Relaxed structures: C2/m TaSb2(001) on P21/c HfO2(11-1)

5 cells of TaSb2(001) on 2 of HfO2(11-1), with [130] along [1-10]; the film is strained by −2.8% and −4.6% in the plane and +2.7% along its normal. The learned potential PET-MAD placed the film on the substrate, for up to three pairs of terminations. DFT then relaxed up to 6 Å on each side of the interface, with the rest of the substrate held and the rest of the film rigid, and the same atoms of each slab alone.

The strained slab of C2/m TaSb2(001) alone (40 Sb and 20 Ta atoms), relaxed in r2SCAN+rVV10:
60
Lattice="3.2166 6.506 0 -10.1857 6.506 0 0 0 25.92" pbc="T T F"
Sb -3.779 3.579 6.506
Sb -0.455 4.88 6.506
Sb 2.869 6.181 6.506
Sb -7.21 7.482 6.506
Sb -3.886 8.783 6.506
Ta 0.568 2.254 6.68
Ta -6.187 4.857 6.68
Ta -2.863 6.158 6.68
Ta 0.461 7.459 6.68
Ta -6.294 10.061 6.68
Sb -1.401 2.392 8.626
Sb -4.832 6.296 8.626
Sb -1.508 7.597 8.626
Sb -8.263 10.199 8.626
Sb -4.939 11.5 8.626
Ta -5.724 3.672 9.068
Ta -2.4 4.973 9.068
Ta 0.923 6.274 9.068
Ta -9.155 7.575 9.068
Ta -5.832 8.876 9.068
Sb -3.739 3.506 11.133
Sb -0.416 4.807 11.133
Sb 2.908 6.108 11.133
Sb -7.17 7.409 11.133
Sb -3.847 8.71 11.133
Sb 0.523 2.343 11.691
Sb -6.232 4.945 11.691
Sb -2.908 6.246 11.691
Sb 0.416 7.547 11.691
Sb -6.339 10.15 11.691
Ta -0.826 0.902 13.693
Ta -4.257 4.806 13.693
Ta -0.933 6.107 13.693
Ta -7.688 8.709 13.693
Ta -4.364 10.01 13.693
Sb -1.823 3.501 14.287
Sb 1.5 4.802 14.287
Sb -8.578 6.103 14.287
Sb -5.255 7.405 14.287
Sb -1.931 8.706 14.287
Sb 0.595 2.182 15.938
Sb -6.159 4.785 15.938
Sb -2.836 6.086 15.938
Sb 0.488 7.387 15.938
Sb -6.267 9.989 15.938
Ta -3.73 3.469 16.503
Ta -0.407 4.77 16.503
Ta 2.917 6.071 16.503
Ta -7.161 7.372 16.503
Ta -3.838 8.673 16.503
Sb -1.714 3.208 18.482
Sb 1.609 4.509 18.482
Sb -8.469 5.81 18.482
Sb -5.145 7.111 18.482
Sb -1.822 8.412 18.482
Sb -0.717 0.615 19.282
Sb -4.148 4.519 19.282
Sb -0.824 5.82 19.282
Sb -7.579 8.422 19.282
Sb -4.255 9.723 19.282

The interface (48 Hf, 96 O, 40 Sb and 20 Ta atoms), relaxed in r2SCAN+rVV10:
204
Lattice="3.2166 6.506 0 -10.1857 6.506 0 0 0 48" pbc="T T F"
O -2.346 2.137 6.963
O -5.831 8.643 6.963
O -8.792 7.81 7.409
O -2.091 7.81 7.409
O -0.615 4.485 7.508
O -4.1 10.991 7.508
Hf -0.604 2.254 7.858
O -4.238 6.662 7.913
O 2.463 6.662 7.913
Hf -4.089 8.76 7.858
O -3.623 4.288 8.072
Hf -8.944 5.872 8.133
Hf -2.243 5.872 8.133
O -7.108 10.794 8.072
Hf -5.545 5.16 8.419
Hf 1.156 5.16 8.419
Hf -7.198 8.75 8.394
Hf -0.497 8.75 8.394
O -6.986 6.612 8.917
O -0.285 6.612 8.917
O 1.008 3.191 9.121
O -2.477 9.697 9.121
O -1.789 2.402 9.453
O -5.273 8.909 9.453
O -9.183 6.134 10.094
O -2.482 6.134 10.094
O -5.246 5.437 10.476
O 1.455 5.437 10.476
O -7.448 8.526 10.694
O -0.747 8.526 10.694
Hf -7.233 6.36 11.018
Hf -0.532 6.36 11.018
O -0.708 4.32 11.173
O -4.193 10.826 11.173
Hf 1.229 3.392 11.257
Hf -2.256 9.898 11.257
Hf -2.015 2.76 11.447
Hf -5.5 9.266 11.447
O -0.074 1.845 11.56
O -3.559 8.351 11.56
Hf -3.758 6.339 11.724
Hf 2.943 6.339 11.724
O -3.512 4.167 12.022
O -6.997 10.673 12.022
O -5.734 7.249 12.231
O 0.967 7.249 12.231
O -8.524 6.458 12.601
O -1.823 6.458 12.601
O -5.683 3.814 13.271
O 1.018 3.814 13.271
O -1.771 3.023 13.641
O -5.256 9.529 13.641
O -3.992 6.116 13.85
O 2.709 6.116 13.85
Hf -3.745 3.932 14.16
Hf -7.23 10.438 14.16
O -7.425 8.414 14.3
O -0.724 8.414 14.3
Hf -5.487 7.525 14.419
Hf 1.214 7.525 14.419
Hf -8.719 6.856 14.591
Hf -2.018 6.856 14.591
O -6.781 5.967 14.711
O -0.08 5.967 14.711
Hf -0.276 3.943 14.851
Hf -3.76 10.449 14.851
O -0.029 1.759 15.161
O -3.513 8.265 15.161
O -2.25 4.853 15.369
O -5.734 11.358 15.369
O -5.039 4.062 15.74
O 1.662 4.062 15.74
O -2.198 1.417 16.409
O -5.683 7.923 16.409
O -8.472 7.132 16.78
O -1.771 7.132 16.78
O -0.507 3.719 16.988
O -3.992 10.225 16.988
Hf -0.261 1.535 17.298
Hf -3.745 8.041 17.298
O -3.94 6.017 17.438
O 2.761 6.017 17.438
Hf -2.003 5.129 17.558
Hf -5.487 11.635 17.558
Hf -5.234 4.459 17.729
Hf 1.467 4.459 17.729
O -3.297 3.57 17.849
O -6.781 10.076 17.849
Hf -6.977 8.052 17.989
Hf -0.276 8.052 17.989
O -6.73 5.868 18.299
O -0.029 5.868 18.299
O -8.951 8.962 18.508
O -2.25 8.962 18.508
O -1.554 1.665 18.878
O -5.039 8.171 18.878
O -2.198 5.526 19.547
O -5.683 12.032 19.547
O -4.994 4.74 19.93
O 1.712 4.734 19.919
O -7.208 7.826 20.128
O -0.513 7.827 20.128
Hf -6.965 5.649 20.429
Hf -0.261 5.645 20.437
O -0.463 3.625 20.576
O -3.947 10.139 20.589
Hf -8.714 9.232 20.707
Hf -2.009 9.232 20.725
Hf -1.762 2.071 20.877
Hf -5.242 8.587 20.873
O 0.179 1.169 20.975
O -3.309 7.675 20.983
Hf -3.477 5.64 21.128
Hf -6.987 12.152 21.129
O -3.269 3.453 21.465
O -6.75 9.961 21.458
O -5.464 6.565 21.674
O 1.233 6.557 21.661
O -8.259 5.839 22.015
O -1.542 5.812 22.018
O 1.266 3.144 22.704
O -2.222 9.595 22.73
O -1.529 2.3 23.017
O -5.018 8.842 23.03
O -3.742 5.361 23.228
O -7.234 11.865 23.237
Hf -3.487 3.219 23.661
Hf -5.161 6.811 23.747
Hf -6.966 9.74 23.651
Hf 1.536 6.817 23.793
O -7.07 7.711 23.9
O -0.422 7.706 23.904
Hf -8.458 6.131 23.98
Hf -1.782 6.124 24.018
O -6.495 5.282 24.096
O 0.258 5.269 24.156
Hf -0.012 3.223 24.251
Hf -3.504 9.72 24.295
O 0.258 1.055 24.357
O -3.304 7.55 24.441
O -1.94 4.134 24.652
O -5.45 10.698 24.692
O -4.846 3.476 25.293
O -8.36 9.67 25.303
Sb -5.041 5.068 26.723
Sb -1.509 1.08 26.756
Sb -8.174 8.168 26.807
Sb -1.365 6.3 26.929
Sb -4.663 9.105 27.185
Ta -0.03 2.058 28.836
Ta -6.765 4.63 28.856
Ta -3.377 6.052 28.873
Ta -6.848 9.846 28.867
Ta -0.072 7.328 28.996
Sb 0.91 4.687 29.343
Sb -2.414 3.439 29.43
Sb -9.175 5.969 29.378
Sb -5.882 7.249 29.403
Sb -2.491 8.621 29.512
Sb -4.848 4.708 31.047
Sb -8.277 8.591 31.028
Sb -1.515 6.008 31.084
Sb 1.844 7.314 31.083
Sb -4.958 9.887 31.057
Ta -0.49 3.424 31.627
Ta -3.944 7.313 31.629
Ta -7.373 11.209 31.634
Ta -7.281 5.989 31.656
Ta -0.592 8.635 31.68
Sb -2.488 3.579 33.653
Sb 0.836 4.88 33.653
Sb -9.243 6.181 33.653
Sb -5.919 7.482 33.653
Sb -2.595 8.783 33.653
Sb 0.004 2.139 34.212
Sb -6.75 4.742 34.212
Sb -3.427 6.043 34.212
Sb -0.103 7.344 34.212
Sb -6.858 9.947 34.212
Ta -1.982 2.303 36.204
Ta 1.342 3.604 36.204
Ta -5.413 6.207 36.204
Ta -2.089 7.508 36.204
Ta -5.52 11.411 36.204
Sb -4.414 3.631 36.784
Sb -1.09 4.933 36.784
Sb 2.234 6.234 36.784
Sb -7.845 7.535 36.784
Sb -4.521 8.836 36.784
Sb -0.069 2.306 38.489
Sb -6.824 4.909 38.489
Sb -3.5 6.21 38.489
Sb -0.176 7.511 38.489
Sb -6.931 10.113 38.489
Ta -2.506 3.651 38.984
Ta 0.817 4.952 38.984
Ta -9.261 6.253 38.984
Ta -5.937 7.554 38.984
Ta -2.614 8.855 38.984
Sb -4.345 3.435 41.062
Sb -1.021 4.736 41.062
Sb 2.303 6.037 41.062
Sb -7.776 7.338 41.062
Sb -4.452 8.639 41.062

The strained slab of C2/m TaSb2(001) alone (40 Sb and 20 Ta atoms), relaxed in r2SCAN+rVV10:
60
Lattice="3.2166 6.506 0 -10.1857 6.506 0 0 0 28" pbc="T T F"
Sb -1.753 6.642 6.924
Sb -8.61 9.408 6.971
Sb -4.698 4.053 7.074
Sb 2.075 6.613 7.148
Sb -4.636 9.177 7.151
Ta -3.467 5.804 8.925
Ta -0.02 1.898 8.976
Ta -6.695 4.492 8.977
Ta -0.002 7.164 8.972
Ta -6.714 9.747 8.974
Sb 0.925 4.574 9.423
Sb -2.383 3.268 9.508
Sb -9.094 5.857 9.482
Sb -5.838 7.131 9.498
Sb -2.496 8.457 9.46
Sb -1.48 5.85 11.115
Sb -8.242 8.458 11.115
Sb -4.817 4.527 11.16
Sb 1.852 7.147 11.184
Sb -4.875 9.749 11.177
Ta -7.314 11.055 11.649
Ta -0.468 3.251 11.712
Ta -7.226 5.87 11.738
Ta -3.913 7.132 11.688
Ta -0.568 8.456 11.704
Sb -2.451 3.412 13.713
Sb 0.873 4.713 13.713
Sb -9.206 6.014 13.713
Sb -5.882 7.316 13.713
Sb -2.558 8.617 13.713
Sb 0.041 1.973 14.272
Sb -6.713 4.575 14.272
Sb -3.39 5.876 14.272
Sb -0.066 7.177 14.272
Sb -6.821 9.78 14.272
Ta -1.945 2.137 16.263
Ta 1.379 3.438 16.263
Ta -5.376 6.04 16.263
Ta -2.052 7.341 16.263
Ta -5.483 11.245 16.263
Sb -4.377 3.465 16.844
Sb -1.053 4.766 16.844
Sb 2.271 6.067 16.844
Sb -7.808 7.369 16.844
Sb -4.484 8.67 16.844
Sb -0.032 2.14 18.549
Sb -6.787 4.742 18.549
Sb -3.463 6.043 18.549
Sb -0.139 7.344 18.549
Sb -6.894 9.947 18.549
Ta -2.469 3.484 19.044
Ta 0.854 4.785 19.044
Ta -9.224 6.086 19.044
Ta -5.9 7.388 19.044
Ta -2.577 8.689 19.044
Sb -4.308 3.268 21.121
Sb -0.984 4.569 21.121
Sb 2.34 5.87 21.121
Sb -7.739 7.172 21.121
Sb -4.415 8.473 21.121

The interface (48 Hf, 96 O, 40 Sb and 20 Ta atoms), relaxed in r2SCAN+rVV10:
204
Lattice="3.2166 6.506 0 -10.1857 6.506 0 0 0 46.08" pbc="T T F"
O -2.346 2.137 6.658
O -5.831 8.643 6.658
O -8.792 7.81 7.104
O -2.091 7.81 7.104
O -0.615 4.485 7.203
O -4.1 10.991 7.203
Hf -0.604 2.254 7.553
O -4.238 6.662 7.607
O 2.463 6.662 7.607
Hf -4.089 8.76 7.553
O -3.623 4.288 7.766
Hf -8.944 5.872 7.827
Hf -2.243 5.872 7.827
O -7.108 10.794 7.766
Hf -5.545 5.16 8.113
Hf 1.156 5.16 8.113
Hf -7.198 8.75 8.089
Hf -0.497 8.75 8.089
O -6.986 6.612 8.611
O -0.285 6.612 8.611
O 1.008 3.191 8.816
O -2.477 9.697 8.816
O -1.789 2.402 9.148
O -5.273 8.909 9.148
O -9.183 6.134 9.789
O -2.482 6.134 9.789
O -5.246 5.437 10.171
O 1.455 5.437 10.171
O -7.448 8.526 10.388
O -0.747 8.526 10.388
Hf -7.233 6.36 10.712
Hf -0.532 6.36 10.712
O -0.708 4.32 10.867
O -4.193 10.826 10.867
Hf 1.229 3.392 10.952
Hf -2.256 9.898 10.952
Hf -2.015 2.76 11.141
Hf -5.5 9.266 11.141
O -0.074 1.845 11.255
O -3.559 8.351 11.255
Hf -3.758 6.339 11.418
Hf 2.943 6.339 11.418
O -3.512 4.167 11.717
O -6.997 10.673 11.717
O -5.734 7.249 11.925
O 0.967 7.249 11.925
O -8.524 6.458 12.296
O -1.823 6.458 12.296
O -5.683 3.814 12.965
O 1.018 3.814 12.965
O -1.771 3.023 13.336
O -5.256 9.529 13.336
O -3.992 6.116 13.544
O 2.709 6.116 13.544
Hf -3.745 3.932 13.854
Hf -7.23 10.438 13.854
O -7.425 8.414 13.994
O -0.724 8.414 13.994
Hf -5.487 7.525 14.114
Hf 1.214 7.525 14.114
Hf -8.719 6.856 14.286
Hf -2.018 6.856 14.286
O -6.781 5.967 14.405
O -0.08 5.967 14.405
Hf -0.276 3.943 14.546
Hf -3.76 10.449 14.546
O -0.029 1.759 14.855
O -3.513 8.265 14.855
O -2.25 4.853 15.064
O -5.734 11.358 15.064
O -5.039 4.062 15.434
O 1.662 4.062 15.434
O -2.198 1.417 16.104
O -5.683 7.923 16.104
O -8.472 7.132 16.474
O -1.771 7.132 16.474
O -0.507 3.719 16.683
O -3.992 10.225 16.683
Hf -0.261 1.535 16.992
Hf -3.745 8.041 16.992
O -3.94 6.017 17.133
O 2.761 6.017 17.133
Hf -2.003 5.129 17.252
Hf -5.487 11.635 17.252
Hf -5.234 4.459 17.424
Hf 1.467 4.459 17.424
O -3.297 3.57 17.543
O -6.781 10.076 17.543
Hf -6.977 8.052 17.684
Hf -0.276 8.052 17.684
O -6.73 5.868 17.993
O -0.029 5.868 17.993
O -8.951 8.962 18.202
O -2.25 8.962 18.202
O -1.554 1.665 18.573
O -5.039 8.171 18.573
O -2.198 5.526 19.242
O -5.683 12.032 19.242
O -4.989 4.752 19.61
O 1.701 4.756 19.624
O -7.212 7.838 19.826
O -0.509 7.829 19.82
Hf -6.958 5.654 20.117
Hf -0.271 5.663 20.142
O -3.958 10.148 20.245
O -0.46 3.639 20.271
Hf -2.003 9.242 20.385
Hf -8.723 9.253 20.419
Hf -1.764 2.097 20.583
Hf -5.238 8.593 20.56
O 0.18 1.188 20.676
O -3.302 7.683 20.675
Hf -3.477 5.645 20.83
Hf -6.986 12.178 20.81
O -3.259 3.47 21.135
O -6.76 9.983 21.134
O -5.467 6.56 21.364
O 1.231 6.585 21.371
O -1.535 5.819 21.745
O -8.247 5.885 21.708
O -2.241 9.697 22.339
O 1.252 3.147 22.446
O -1.477 2.343 22.739
O -5.035 8.82 22.679
O -3.727 5.404 22.93
O -7.235 11.92 22.9
Hf -6.944 9.751 23.286
Hf -3.509 3.262 23.373
Hf -5.162 6.836 23.437
Hf 1.546 6.855 23.465
O -0.408 7.718 23.495
Hf -8.46 6.17 23.664
O -7.072 7.745 23.718
Hf -1.774 6.182 23.75
O -6.492 5.343 23.858
Hf -3.422 9.77 23.944
Hf -0.016 3.259 24.047
O 0.269 5.341 23.986
O 0.229 1.054 24.216
O -3.343 7.597 24.184
O -5.449 10.711 24.263
O -1.932 4.202 24.369
O -4.862 3.325 24.824
O -8.24 9.864 24.988
Sb -1.866 1.525 26.607
Sb -4.639 5.702 26.678
Sb -1.18 6.606 26.936
Sb -7.501 9.615 26.875
Sb -4.737 10.623 26.996
Sb -0.283 4.011 27.472
Sb -7.102 6.824 27.564
Sb -3.751 3.212 27.745
Sb -3.744 8.126 27.725
Sb -7.226 12.364 27.686
Ta -1.684 2.732 29.548
Ta 1.674 4.066 29.498
Ta -5.119 6.637 29.598
Ta -1.727 7.929 29.556
Ta -5.185 11.84 29.586
Sb -9.402 7.956 30.133
Sb -5.983 4.021 30.18
Sb -2.657 5.327 30.166
Sb 0.677 6.624 30.158
Sb -6.107 9.233 30.159
Sb -0.228 4.017 31.739
Sb -3.557 2.717 31.776
Sb -7.001 6.62 31.787
Sb -3.657 7.92 31.764
Sb -7.107 11.823 31.771
Ta -1.132 1.412 32.357
Ta -4.563 5.315 32.357
Ta -1.239 6.616 32.357
Ta -7.994 9.219 32.357
Ta -4.67 10.52 32.357
Sb -5.914 3.876 34.357
Sb -2.59 5.177 34.357
Sb 0.733 6.478 34.357
Sb -9.345 7.78 34.357
Sb -6.021 9.081 34.357
Sb -1.652 2.713 34.916
Sb 1.672 4.014 34.916
Sb -5.083 6.616 34.916
Sb -1.759 7.918 34.916
Sb -5.19 11.821 34.916
Ta 0.333 2.548 36.951
Ta -6.422 5.151 36.951
Ta -3.098 6.452 36.951
Ta 0.226 7.753 36.951
Ta -6.529 10.355 36.951
Sb -3.983 3.809 37.402
Sb -0.659 5.111 37.402
Sb 2.664 6.412 37.402
Sb -7.414 7.713 37.402
Sb -4.09 9.014 37.402
Sb -1.584 2.554 39.404
Ta -5.922 3.87 39.398
Sb 1.74 3.855 39.404
Ta -2.598 5.172 39.398
Sb -5.015 6.458 39.404
Ta 0.725 6.473 39.398
Ta -9.353 7.774 39.398
Sb -1.692 7.759 39.404
Ta -6.029 9.075 39.398
Sb -5.122 11.662 39.404

The strained slab of C2/m TaSb2(001) alone (40 Sb and 20 Ta atoms), relaxed in r2SCAN+rVV10:
60
Lattice="3.2166 6.506 0 -10.1857 6.506 0 0 0 25.92" pbc="T T F"
Sb -1.38 7.281 6.506
Sb -8.463 9.666 6.487
Sb -4.473 11.132 6.596
Sb -0.983 1.797 6.708
Sb -4.796 5.684 6.662
Sb -3.618 3.235 7.526
Sb -3.739 8.485 7.545
Sb -7.124 12.213 7.49
Sb -0.36 4.748 7.58
Sb -7.129 7.319 7.593
Ta -1.581 2.961 9.402
Ta 1.691 4.257 9.431
Ta -8.345 5.571 9.427
Ta -5.047 6.857 9.411
Ta -1.722 8.174 9.454
Sb -5.929 4.247 10.032
Sb -2.615 5.551 10.021
Sb 0.726 6.857 10.024
Sb -9.366 8.145 10.034
Sb -6.038 9.46 10.019
Sb -3.491 2.942 11.629
Sb -0.185 4.24 11.637
Sb -6.931 6.844 11.639
Sb -3.618 8.142 11.636
Sb -7.039 12.048 11.629
Ta -1.078 1.631 12.228
Ta -4.509 5.534 12.228
Ta -1.185 6.835 12.228
Ta -7.94 9.438 12.228
Ta -4.616 10.739 12.228
Sb -5.86 4.095 14.228
Sb -2.536 5.396 14.228
Sb 0.787 6.697 14.228
Sb -9.291 7.998 14.228
Sb -5.967 9.3 14.228
Sb -1.598 2.932 14.787
Sb 1.726 4.233 14.787
Sb -8.353 5.534 14.787
Sb -5.029 6.835 14.787
Sb -1.705 8.137 14.787
Ta 0.387 2.767 16.821
Ta -6.368 5.369 16.821
Ta -3.044 6.671 16.821
Ta 0.28 7.972 16.821
Ta -6.475 10.574 16.821
Sb -3.929 4.028 17.272
Sb -0.605 5.329 17.272
Sb 2.718 6.631 17.272
Sb -7.36 7.932 17.272
Sb -4.036 9.233 17.272
Sb -1.53 2.773 19.275
Ta -5.868 4.089 19.268
Sb 1.794 4.074 19.275
Sb -8.285 5.375 19.275
Ta -2.544 5.391 19.268
Sb -4.961 6.677 19.275
Ta 0.779 6.692 19.268
Ta -9.299 7.993 19.268
Sb -1.637 7.978 19.275
Ta -5.975 9.294 19.268
